Relaxed structures: Fm-3m La(110) on Fm-3m Rh(110)

1 cell of La(110) on 2 of Rh(110), with [1-10] along [001]; the film is strained by +2.1% and +2.1% in the plane and −2.8% along its normal. The learned potential PET-MAD placed the film on the substrate, for up to three pairs of terminations. DFT then relaxed up to 6 Å on each side of the interface, with the rest of the substrate held and the rest of the film rigid, and the same atoms of each slab alone.

The interface (La7Rh18), relaxed in r2SCAN+rVV10:
25
Lattice="0 3.7945 0 -5.3662 0 0 0 0 35.84" pbc="T T F"
Rh -5.361 3.792 6.885
Rh -2.678 3.792 6.885
Rh -4.023 1.897 8.088
Rh -1.34 1.897 8.088
Rh -5.364 0.001 9.448
Rh -2.681 0.001 9.448
Rh -4.024 1.897 10.818
Rh -1.341 1.897 10.818
Rh -2.683 0 12.114
Rh 0 0 12.114
Rh -1.336 1.898 13.45
Rh -4.024 1.898 13.468
Rh -5.365 0 14.783
Rh -2.68 3.792 14.822
Rh -1.37 1.897 16.133
Rh -4.006 1.898 16.154
Rh -5.321 0.014 17.444
Rh -2.688 3.779 17.624
La -0.816 1.927 19.075
La -3.503 0.182 20.109
La -0.775 3.064 22.342
La -3.457 1.149 23.948
La -0.762 3.041 25.823
La -3.444 1.126 27.579
La -0.78 3.031 29.139

The strained slab of Fm-3m La(110) alone (La7), relaxed in r2SCAN+rVV10:
7
Lattice="0 3.7945 0 -5.3662 0 0 0 0 24" pbc="T T F"
La -0.789 1.287 6.786
La -3.466 3.181 8.231
La -0.782 3.204 10.168
La -3.466 1.312 11.85
La -0.771 3.205 13.725
La -3.454 1.289 15.481
La -0.789 3.194 17.041
